Relaxed structures: Im-3m Nb(110) on C2/c Ta2O5(100)

10 cells of Nb(110) on 3 of Ta2O5(100), with [1-10] along [010]; the film is strained by +3.8% and +0.4% in the plane and −3.2% along its normal. The learned potential PET-MAD placed the film on the substrate, for up to three pairs of terminations. DFT then relaxed up to 6 Å on each side of the interface, with the rest of the substrate held and the rest of the film rigid, and the same atoms of each slab alone.

The interface (Nb50O90Ta36), relaxed in r2SCAN+rVV10:
176
Lattice="4.8378 0 0 0 16.5326 0 0 0 43.2" pbc="T T F"
O 4.69 2.388 7.484
O 0.137 5.141 7.486
O 4.69 7.898 7.484
O 0.137 10.652 7.486
O 4.69 13.409 7.484
O 0.137 16.163 7.486
Ta 3.755 0.892 8.292
O 2.269 2.119 8.299
Ta 1.074 3.646 8.293
O 2.556 4.876 8.298
Ta 3.755 6.403 8.292
O 2.269 7.63 8.299
Ta 1.074 9.157 8.293
O 2.556 10.387 8.298
Ta 3.755 11.914 8.292
O 2.269 13.141 8.299
Ta 1.074 14.668 8.293
O 2.556 15.898 8.298
O 4.342 0.986 10.087
O 0.492 3.737 10.089
O 4.342 6.497 10.087
O 0.492 9.248 10.089
O 4.342 12.008 10.087
O 0.492 14.759 10.089
O 2.139 0.108 11.427
O 2.699 2.864 11.426
O 2.139 5.619 11.427
O 2.699 8.375 11.426
O 2.139 11.13 11.427
O 2.699 13.886 11.426
Ta 3.644 1.339 11.821
Ta 1.195 4.095 11.821
Ta 3.644 6.85 11.821
Ta 1.195 9.606 11.821
Ta 3.644 12.361 11.821
Ta 1.195 15.117 11.821
O 0.348 2.291 12.635
O 4.49 5.046 12.635
O 0.348 7.802 12.635
O 4.49 10.557 12.635
O 0.348 13.312 12.635
O 4.49 16.068 12.635
O 2.767 1.221 13.739
O 2.071 3.976 13.739
O 2.767 6.731 13.739
O 2.071 9.487 13.739
O 2.767 12.242 13.739
O 2.071 14.998 13.739
Ta 1.231 2.188 14.556
Ta 3.607 4.943 14.556
Ta 1.231 7.699 14.556
Ta 3.607 10.454 14.556
Ta 1.231 13.21 14.556
Ta 3.607 15.965 14.556
O 0.273 0.659 14.942
O 4.565 3.414 14.942
O 0.273 6.17 14.942
O 4.565 8.925 14.942
O 0.273 11.681 14.942
O 4.565 14.436 14.942
O 1.959 2.548 16.287
O 2.879 5.304 16.287
O 1.959 8.059 16.287
O 2.879 10.815 16.287
O 1.959 13.57 16.287
O 2.879 16.325 16.287
O 4.565 1.682 17.632
O 0.273 4.437 17.632
O 4.565 7.193 17.632
O 0.273 9.948 17.632
O 4.565 12.704 17.632
O 0.273 15.459 17.632
Ta 3.607 0.153 18.018
Ta 1.231 2.908 18.018
Ta 3.607 5.664 18.018
Ta 1.231 8.419 18.018
Ta 3.607 11.175 18.018
Ta 1.231 13.93 18.018
O 2.071 1.12 18.835
O 2.767 3.876 18.835
O 2.071 6.631 18.835
O 2.767 9.387 18.835
O 2.071 12.142 18.835
O 2.767 14.897 18.835
O 4.549 0.016 19.913
O 0.28 2.764 19.912
O 4.557 5.519 19.911
O 0.287 8.28 19.912
O 4.559 11.029 19.911
O 0.283 13.786 19.911
Ta 3.656 3.788 20.747
Ta 1.173 6.553 20.741
Ta 1.183 12.055 20.746
Ta 3.665 14.82 20.742
Ta 1.15 1.048 20.768
Ta 3.686 9.313 20.767
O 2.355 16.24 21.249
O 2.461 2.453 21.296
O 2.366 5.208 21.259
O 2.482 7.974 21.251
O 2.379 10.722 21.295
O 2.471 13.476 21.261
O 0.163 1.259 22.425
O 4.626 4.003 22.391
O 0.175 6.755 22.377
O 4.675 9.525 22.422
O 0.214 12.27 22.39
O 4.664 15.025 22.378
Ta 3.716 0.009 23.7
Ta 1.063 2.8 23.733
Ta 3.782 5.556 23.677
O 2.497 6.926 23.67
Ta 1.125 8.274 23.697
Ta 3.778 11.065 23.731
Ta 1.06 13.822 23.678
O 2.342 15.195 23.67
O 2.301 4.209 23.76
O 2.54 12.476 23.76
O 2.387 1.399 23.869
O 2.453 9.662 23.863
O 4.738 4.129 24.847
O 0.101 12.395 24.845
O 0.028 6.884 24.853
O 4.81 15.149 24.856
O 4.723 1.372 24.958
O 0.118 9.637 24.956
Nb 1.508 1.331 26.341
Nb 3.334 9.598 26.34
Nb 3.446 12.792 26.348
Nb 3.789 2.928 26.39
Nb 1.394 4.524 26.35
Nb 1.054 11.195 26.389
Nb 3.495 6.381 26.466
Nb 1.04 7.947 26.482
Nb 1.344 14.645 26.47
Nb 3.801 16.211 26.484
Nb 1.339 2.982 28.62
Nb 3.67 4.627 28.632
Nb 1.17 6.235 28.633
Nb 3.501 7.943 28.644
Nb 3.503 11.248 28.619
Nb 1.172 12.893 28.633
Nb 3.67 14.502 28.635
Nb 1.339 16.211 28.646
Nb 3.739 1.358 28.694
Nb 1.102 9.623 28.692
Nb 1.211 1.337 30.882
Nb 3.63 2.99 30.882
Nb 1.211 4.643 30.882
Nb 3.63 6.297 30.882
Nb 1.211 7.95 30.882
Nb 3.63 9.603 30.882
Nb 1.211 11.256 30.882
Nb 3.63 12.91 30.882
Nb 1.211 14.563 30.882
Nb 3.63 16.216 30.882
Nb 3.63 1.334 33.166
Nb 1.211 2.987 33.166
Nb 3.63 4.641 33.166
Nb 1.211 6.294 33.166
Nb 3.63 7.947 33.166
Nb 1.211 9.6 33.166
Nb 3.63 11.254 33.166
Nb 1.211 12.907 33.166
Nb 3.63 14.56 33.166
Nb 1.211 16.213 33.166
Nb 1.213 1.329 35.326
Nb 3.632 2.982 35.326
Nb 1.213 4.635 35.326
Nb 3.632 6.288 35.326
Nb 1.213 7.942 35.326
Nb 3.632 9.595 35.326
Nb 1.213 11.248 35.326
Nb 3.632 12.901 35.326
Nb 1.213 14.555 35.326
Nb 3.632 16.208 35.326

The strained slab of Im-3m Nb(110) alone (Nb50), relaxed in r2SCAN+rVV10:
50
Lattice="4.8378 0 0 0 16.5326 0 0 0 22.4" pbc="T T F"
Nb 1.212 0.488 6.779
Nb 3.629 2.142 6.779
Nb 1.211 3.795 6.779
Nb 3.633 5.449 6.779
Nb 1.215 7.102 6.779
Nb 3.633 8.755 6.778
Nb 1.215 10.408 6.778
Nb 3.63 12.061 6.779
Nb 1.214 13.715 6.779
Nb 3.628 15.367 6.778
Nb 3.631 0.492 8.947
Nb 1.212 2.146 8.947
Nb 3.631 3.799 8.947
Nb 1.214 5.453 8.947
Nb 3.634 7.106 8.947
Nb 1.215 8.759 8.947
Nb 3.633 10.412 8.947
Nb 1.214 12.065 8.947
Nb 3.631 13.719 8.947
Nb 1.212 15.372 8.947
Nb 1.213 0.497 11.201
Nb 3.632 2.15 11.201
Nb 1.213 3.803 11.201
Nb 3.632 5.457 11.201
Nb 1.213 7.11 11.201
Nb 3.632 8.763 11.201
Nb 1.213 10.416 11.201
Nb 3.632 12.07 11.201
Nb 1.213 13.723 11.201
Nb 3.632 15.376 11.201
Nb 3.632 0.494 13.485
Nb 1.213 2.147 13.485
Nb 3.632 3.801 13.485
Nb 1.213 5.454 13.485
Nb 3.632 7.107 13.485
Nb 1.213 8.76 13.485
Nb 3.632 10.414 13.485
Nb 1.213 12.067 13.485
Nb 3.632 13.72 13.485
Nb 1.213 15.373 13.485
Nb 1.215 0.489 15.645
Nb 3.634 2.142 15.645
Nb 1.215 3.795 15.645
Nb 3.634 5.448 15.645
Nb 1.215 7.102 15.645
Nb 3.634 8.755 15.645
Nb 1.215 10.408 15.645
Nb 3.634 12.061 15.645
Nb 1.215 13.715 15.645
Nb 3.634 15.368 15.645
